Relaxed structures: P3121 GaPO4(0001) on R-3 ZnPdF6(0001)

2 cells of GaPO4(0001) on 2 of ZnPdF6(0001), with [1-210] along [11-20]; the film is strained by +0.4% and +0.4% in the plane and +0.1% along its normal. The learned potential PET-MAD placed the film on the substrate, for up to three pairs of terminations. DFT then relaxed up to 6 Å on each side of the interface, with the rest of the substrate held and the rest of the film rigid, and the same atoms of each slab alone.

The interface (48 F, 12 Ga, 48 O, 12 P, 8 Pd and 8 Zn atoms), relaxed in r2SCAN+rVV10:
136
Lattice="-2.4322 4.2127 0 -7.2965 -4.2127 0 0 0 53.76" pbc="T T F"
F -5.943 -1.473 7.369
F -5.514 1.527 7.426
F -8.183 -0.099 7.46
F -3.088 -0.063 7.484
F -0.922 1.424 7.507
F -3.213 2.837 7.561
Zn -4.808 -2.773 8.275
Pd -7.458 -1.477 8.551
Pd -4.74 2.866 8.575
F -6.505 -2.804 9.633
F -4.06 -1.403 9.621
F -6.556 -0.012 9.614
F -1.609 -0.018 9.773
F -4.089 1.429 9.765
F -1.613 2.782 9.796
Zn -4.847 0.024 10.909
Zn -2.448 4.198 10.942
F -5.632 -1.446 12.047
F -8.092 0.059 12.047
F -3.228 0.059 12.047
F -5.733 1.388 12.047
F -0.869 1.388 12.047
F -3.2 2.766 12.047
Pd -4.864 -2.808 13.166
Pd -2.432 1.404 13.166
F -6.428 -2.792 14.284
F -4.069 -1.463 14.284
F -6.529 0.042 14.284
F -1.665 0.042 14.284
F -3.995 1.421 14.284
F -1.636 2.75 14.284
Zn -7.296 -1.404 15.441
Zn -2.432 -1.404 15.441
F -8.064 -2.851 16.597
F -5.66 -1.345 16.597
F -8.166 -0.017 16.597
F -3.301 -0.016 16.597
F -5.632 1.362 16.597
F -3.228 2.867 16.597
Pd -4.864 0 17.715
Pd 0 0 17.715
F -6.501 -2.867 18.834
F -4.097 -1.362 18.834
F -6.428 0.017 18.834
F -1.563 0.016 18.834
F -4.069 1.345 18.834
F -1.665 2.851 18.834
Zn -4.859 -2.805 19.983
Zn -2.437 1.396 19.99
F -3.283 2.783 21.149
F -8.135 -2.754 21.179
F -5.773 -1.47 21.173
F -8.039 -0.04 21.166
F -3.178 -0.045 21.156
F -5.664 1.491 21.155
Pd -7.318 -1.407 22.294
Pd -4.84 2.8 22.279
F -4.024 -1.426 23.309
F -6.399 -0.113 23.364
F -1.463 -0.105 23.393
F -4.086 1.463 23.42
F -1.671 2.85 23.368
F -6.574 -2.764 23.499
Ga -9.637 0.007 24.582
Zn -4.803 -0.023 24.619
O -3.147 -0.28 25.473
O -8.071 -0.232 25.457
O -0.898 0.693 25.928
O -5.827 0.702 26.019
P -7.24 0.513 26.521
P -2.331 0.474 26.484
O -5.421 -2.316 26.82
O -2.874 1.889 26.802
O -7.294 -0.327 27.813
O -2.273 -0.302 27.811
Ga -6.252 -1.719 28.34
Ga -3.748 2.454 28.318
O -7.224 -3.107 28.997
O -4.772 1.108 28.986
O -5.156 -1.233 29.721
O -2.707 2.964 29.733
P -9.48 0.129 30.163
P -4.613 0.134 30.16
O -8.006 -0.056 30.557
O -3.141 -0.056 30.557
O -5.359 0.675 31.392
O -0.494 0.675 31.392
Ga -7.058 0.501 32.017
Ga -2.193 0.501 32.017
O -5.333 -2.159 32.644
O -2.901 2.054 32.644
O -7.065 -0.593 33.482
O -2.201 -0.593 33.482
P -6.188 -1.791 33.86
P -3.755 2.421 33.86
O -7.104 -2.955 34.267
O -4.672 1.258 34.267
O -5.275 -1.439 35.04
O -2.842 2.774 35.04
Ga -9.491 0.124 35.703
Ga -4.626 0.124 35.703
O -7.804 -0.108 36.348
O -2.94 -0.108 36.348
O -5.591 0.714 37.145
O -0.727 0.714 37.145
P -7.058 0.502 37.541
P -2.194 0.502 37.541
O -5.177 -2.334 37.94
O -2.744 1.878 37.94
O -7.215 -0.448 38.736
O -2.351 -0.448 38.736
Ga -6.172 -1.794 39.38
Ga -3.739 2.419 39.38
O -7.2 -3.136 40.043
O -4.768 1.077 40.043
O -5.174 -1.264 40.819
O -2.741 2.948 40.819
P -9.482 0.11 41.223
P -4.617 0.11 41.223
O -8.016 -0.064 41.615
O -3.164 -0.053 41.696
O -5.409 0.671 42.418
O -0.515 0.677 42.42
Ga -7.089 0.465 43.094
Ga -2.136 0.491 43.167
O -5.258 -2.127 43.8
O -2.826 2.023 43.864
O -2.517 -0.962 44.408
O -7.229 -0.741 44.431
P -6.533 -2.034 44.905
O -7.384 -3.217 45.01
Ga -4.26 -0.906 45.085
O -4.691 0.864 45.079
P -3.812 2.163 45.051
O -5.578 -1.667 46.106
O -3.365 2.647 46.342

The strained slab of P3121 GaPO4(0001) alone (12 Ga, 48 O and 12 P atoms), relaxed in r2SCAN+rVV10:
72
Lattice="-2.4322 4.2127 0 -7.2965 -4.2127 0 0 0 34.56" pbc="T T F"
O -2.538 0.289 6.626
O -7.44 0.086 6.894
Ga -8.783 -0.656 7.9
P -1.931 0.482 7.926
O -0.365 0.604 7.936
O -5.226 0.912 8.048
P -6.679 0.75 8.104
O -5.043 -2.216 8.541
O -2.331 2.012 8.533
O -2.318 -0.423 9.127
O -7.248 -0.397 9.21
Ga -3.787 2.394 9.789
Ga -6.132 -1.724 9.896
O -7.161 -3.041 10.612
O -4.748 1.14 10.633
O -2.736 3.029 11.21
O -5.148 -1.217 11.332
P -9.47 0.142 11.745
P -4.595 0.136 11.775
O -7.996 -0.072 12.156
O -3.132 -0.072 12.156
O -5.349 0.659 12.992
O -0.485 0.659 12.992
Ga -7.048 0.485 13.617
Ga -2.184 0.485 13.617
O -5.324 -2.175 14.244
O -2.892 2.038 14.244
O -7.056 -0.608 15.081
O -2.191 -0.608 15.081
P -6.178 -1.807 15.46
P -3.746 2.406 15.46
O -7.095 -2.971 15.867
O -4.662 1.242 15.867
O -5.265 -1.455 16.639
O -2.833 2.758 16.639
Ga -9.481 0.108 17.303
Ga -4.617 0.108 17.303
O -7.795 -0.124 17.947
O -2.93 -0.124 17.947
O -5.582 0.698 18.745
O -0.717 0.698 18.745
P -7.049 0.486 19.141
P -2.184 0.486 19.141
O -5.167 -2.35 19.54
O -2.735 1.863 19.54
O -7.205 -0.464 20.336
O -2.341 -0.464 20.336
Ga -6.162 -1.809 20.979
Ga -3.73 2.403 20.979
O -7.191 -3.152 21.643
O -4.758 1.061 21.643
O -5.164 -1.28 22.419
O -2.732 2.933 22.419
P -9.472 0.095 22.823
P -4.608 0.095 22.823
O -8.006 -0.08 23.215
O -3.154 -0.068 23.296
O -5.4 0.655 24.018
O -0.505 0.661 24.02
Ga -7.08 0.449 24.694
Ga -2.127 0.475 24.767
O -5.248 -2.143 25.4
O -2.817 2.007 25.463
O -2.507 -0.978 26.008
O -7.22 -0.757 26.031
P -6.524 -2.05 26.505
O -7.374 -3.233 26.609
Ga -4.251 -0.922 26.685
O -4.681 0.848 26.679
P -3.802 2.147 26.651
O -5.569 -1.683 27.706
O -3.355 2.631 27.941
